Relaxed structures from a DFT study of CH2NCH adsorbed on Al/Co-terminated CoAl(110)

They can include metastable forms and reference structures, such as a clean host or a free molecule. Learned potentials proposed many of the starting structures, and made any amorphous part.

A slab (Al32C2Co32H3N), relaxed in rev-vdW-DF2 with the first 32 atoms held:
70
Lattice="9.8332 0 0 -3.2777 9.2708 0 0 0 22.5" pbc="T T F"
Al 0 0 6
Co 2.458 0 6
Al 4.917 0 6
Co 7.375 0 6
Co -0.819 2.318 6
Al 1.639 2.318 6
Co 4.097 2.318 6
Al 6.555 2.318 6
Al -1.639 4.635 6
Co 0.819 4.635 6
Al 3.278 4.635 6
Co 5.736 4.635 6
Co -2.458 6.953 6
Al 0 6.953 6
Co 2.458 6.953 6
Al 4.917 6.953 6
Co 0.819 1.159 8.007
Al 3.278 1.159 8.007
Co 5.736 1.159 8.007
Al 8.194 1.159 8.007
Al 0 3.477 8.007
Co 2.458 3.477 8.007
Al 4.917 3.477 8.007
Co 7.375 3.477 8.007
Co -0.819 5.794 8.007
Al 1.639 5.794 8.007
Co 4.097 5.794 8.007
Al 6.555 5.794 8.007
Al -1.639 8.112 8.007
Co 0.819 8.112 8.007
Al 3.278 8.112 8.007
Co 5.736 8.112 8.007
Co 7.366 0.01 9.996
Al 1.647 2.316 10.007
Co 4.122 2.314 10.026
Al 6.552 2.328 10.022
Co 8.991 2.336 10.042
Co 0.812 4.631 9.998
Al 3.269 4.637 10.012
Co 5.734 4.614 10.033
Al 8.188 4.63 10.042
Al 0.003 6.945 10.021
Co -2.444 6.951 9.98
Co 2.456 6.955 9.994
Al 4.917 6.963 9.99
Al -3.266 9.27 10.011
Co -0.81 9.268 10.001
Al 1.629 9.252 9.99
Co 0.867 1.154 11.937
Co 2.457 3.462 11.929
Co 4.111 5.827 11.91
Co 0.837 8.104 11.937
Co 5.752 8.096 11.923
Co 5.798 1.119 11.976
Co -0.802 5.783 11.953
Al 6.551 5.843 12.013
Al 8.29 1.086 12.097
Al 3.316 1.174 12.139
Al 0.057 3.457 12.137
Al 1.664 5.782 12.133
Al -1.623 8.114 12.133
Al 3.311 8.1 12.128
Co 7.428 3.442 12.179
Al 4.822 3.555 12.231
C 6.528 1.866 13.507
N 6.178 3.223 13.654
C 7.169 4.08 14.124
H 7.127 1.487 14.36
H 6.834 5.086 14.399
H 7.934 3.65 14.779

A slab (Al32C2Co32H3N), relaxed in rev-vdW-DF2 with the first 32 atoms held:
70
Lattice="9.8332 0 0 -3.2777 9.2708 0 0 0 22.5" pbc="T T F"
Al 0 0 6
Co 2.458 0 6
Al 4.917 0 6
Co 7.375 0 6
Co -0.819 2.318 6
Al 1.639 2.318 6
Co 4.097 2.318 6
Al 6.555 2.318 6
Al -1.639 4.635 6
Co 0.819 4.635 6
Al 3.278 4.635 6
Co 5.736 4.635 6
Co -2.458 6.953 6
Al 0 6.953 6
Co 2.458 6.953 6
Al 4.917 6.953 6
Co 0.819 1.159 8.007
Al 3.278 1.159 8.007
Co 5.736 1.159 8.007
Al 8.194 1.159 8.007
Al 0 3.477 8.007
Co 2.458 3.477 8.007
Al 4.917 3.477 8.007
Co 7.375 3.477 8.007
Co -0.819 5.794 8.007
Al 1.639 5.794 8.007
Co 4.097 5.794 8.007
Al 6.555 5.794 8.007
Al -1.639 8.112 8.007
Co 0.819 8.112 8.007
Al 3.278 8.112 8.007
Co 5.736 8.112 8.007
Al 0.007 0.013 10.025
Co 2.457 0.003 10.003
Co -0.809 2.342 9.97
Al 1.655 2.328 10.003
Co 4.13 2.294 10.028
Al 6.558 2.319 10.029
Co 0.818 4.638 9.997
Al 3.272 4.615 10
Co 5.734 4.634 10
Al -1.642 4.651 10.011
Co 2.445 6.939 9.982
Al 4.906 6.942 10.028
Al -0.014 6.951 10.009
Co 7.337 6.981 10.035
Al 1.639 9.268 10.034
Co 4.118 9.252 10.012
Co 0.857 1.217 11.919
Co 2.466 3.47 11.945
Co 7.387 3.531 11.945
Co 4.062 5.72 11.914
Co -0.836 5.809 11.939
Co 0.763 8.081 11.94
Al 8.253 1.274 11.976
Al 3.175 8.008 12.025
Co 5.784 1.128 12.062
Al 4.921 3.459 12.15
Al 6.541 5.799 12.117
Al -1.661 8.125 12.134
Co 5.691 8.155 12.078
Al 3.288 1.156 12.152
Al 0.016 3.513 12.165
Al 1.613 5.767 12.168
N 4.497 8.773 13.412
C 6.799 0.491 13.511
C 5.59 8.261 14.114
H 6.588 0.781 14.553
H 5.43 7.302 14.615
H 6.202 8.993 14.653

A slab (Al32C2Co32H3N), relaxed in rev-vdW-DF2 with the first 32 atoms held:
70
Lattice="9.8332 0 0 -3.2777 9.2708 0 0 0 22.5" pbc="T T F"
Al 0 0 6
Co 2.458 0 6
Al 4.917 0 6
Co 7.375 0 6
Co -0.819 2.318 6
Al 1.639 2.318 6
Co 4.097 2.318 6
Al 6.555 2.318 6
Al -1.639 4.635 6
Co 0.819 4.635 6
Al 3.278 4.635 6
Co 5.736 4.635 6
Co -2.458 6.953 6
Al 0 6.953 6
Co 2.458 6.953 6
Al 4.917 6.953 6
Co 0.819 1.159 8.007
Al 3.278 1.159 8.007
Co 5.736 1.159 8.007
Al 8.194 1.159 8.007
Al 0 3.477 8.007
Co 2.458 3.477 8.007
Al 4.917 3.477 8.007
Co 7.375 3.477 8.007
Co -0.819 5.794 8.007
Al 1.639 5.794 8.007
Co 4.097 5.794 8.007
Al 6.555 5.794 8.007
Al -1.639 8.112 8.007
Co 0.819 8.112 8.007
Al 3.278 8.112 8.007
Co 5.736 8.112 8.007
Co 2.462 0.002 9.989
Co 7.365 0.003 9.999
Al 9.821 0.008 10.018
Al 1.634 2.316 9.99
Co 4.103 2.306 9.997
Al 6.554 2.319 10.019
Co 9.008 2.326 9.999
Al -1.632 4.641 10.03
Co 0.828 4.65 10.028
Al 3.292 4.626 10.024
Co 5.749 4.635 9.997
Co 2.447 6.94 10.028
Co 7.374 6.949 9.989
Al -0.002 6.954 10.022
Al 4.917 6.958 9.99
Al 1.636 9.262 10.03
Co 0.824 1.208 11.932
Co 5.729 1.159 11.948
Co 2.45 3.398 11.913
Co 7.373 3.483 11.948
Co 4.169 5.828 11.913
Co 5.691 8.091 11.932
Co -0.785 5.912 12.033
Co 0.72 8.04 12.033
Al 8.201 1.154 12.133
Al -0.018 3.513 12.132
Al 4.902 3.487 12.122
Al 3.238 8.117 12.132
Al -1.733 8.178 12.063
Al 3.283 1.115 12.161
Al 1.777 5.697 12.24
Al 6.598 5.804 12.161
C 0.075 6.9 13.528
N 1.156 6.138 14.042
H -0.535 7.332 14.348
C 1.445 5.938 15.284
H 2.314 5.326 15.53
H 0.831 6.375 16.079

A slab (Al32C2Co32H3N), relaxed in rev-vdW-DF2 with the first 32 atoms held:
70
Lattice="9.8332 0 0 -3.2777 9.2708 0 0 0 22.5" pbc="T T F"
Al 0 0 6
Co 2.458 0 6
Al 4.917 0 6
Co 7.375 0 6
Co -0.819 2.318 6
Al 1.639 2.318 6
Co 4.097 2.318 6
Al 6.555 2.318 6
Al -1.639 4.635 6
Co 0.819 4.635 6
Al 3.278 4.635 6
Co 5.736 4.635 6
Co -2.458 6.953 6
Al 0 6.953 6
Co 2.458 6.953 6
Al 4.917 6.953 6
Co 0.819 1.159 8.007
Al 3.278 1.159 8.007
Co 5.736 1.159 8.007
Al 8.194 1.159 8.007
Al 0 3.477 8.007
Co 2.458 3.477 8.007
Al 4.917 3.477 8.007
Co 7.375 3.477 8.007
Co -0.819 5.794 8.007
Al 1.639 5.794 8.007
Co 4.097 5.794 8.007
Al 6.555 5.794 8.007
Al -1.639 8.112 8.007
Co 0.819 8.112 8.007
Al 3.278 8.112 8.007
Co 5.736 8.112 8.007
Al 0.015 0.002 10.011
Al 4.927 0.012 10.025
Co 7.392 0.016 9.974
Co -0.817 2.316 9.998
Al 1.642 2.303 10.011
Co 4.1 2.319 10.002
Al 6.56 2.337 10.002
Co 0.81 4.614 9.976
Al 3.276 4.634 10.032
Al 8.177 4.624 10.002
Co 5.703 4.659 10.029
Al -0.008 6.939 10.025
Co 2.434 6.97 10.011
Al 4.917 6.956 10.031
Co 7.374 6.95 10.001
Co -0.78 9.243 10.036
Co 0.837 1.146 11.939
Co 5.777 1.219 11.916
Co 2.447 3.418 11.942
Co 7.367 3.482 11.945
Co -0.866 5.736 11.916
Co 5.786 8.142 11.943
Al 1.583 5.672 12
Al 3.373 8.204 11.994
Al 3.295 1.149 12.126
Co 4.053 5.827 12.062
Al -1.626 8.099 12.124
Co 0.872 8.076 12.077
Al 8.221 1.185 12.168
Al -0.016 3.442 12.169
Al 4.911 3.488 12.152
Al 6.542 5.795 12.152
N 1.939 7.295 13.399
C 3.079 6.522 13.517
C 0.972 8.009 14.113
H 3.364 6.333 14.564
H 0.22 7.408 14.635
H 1.325 8.902 14.639
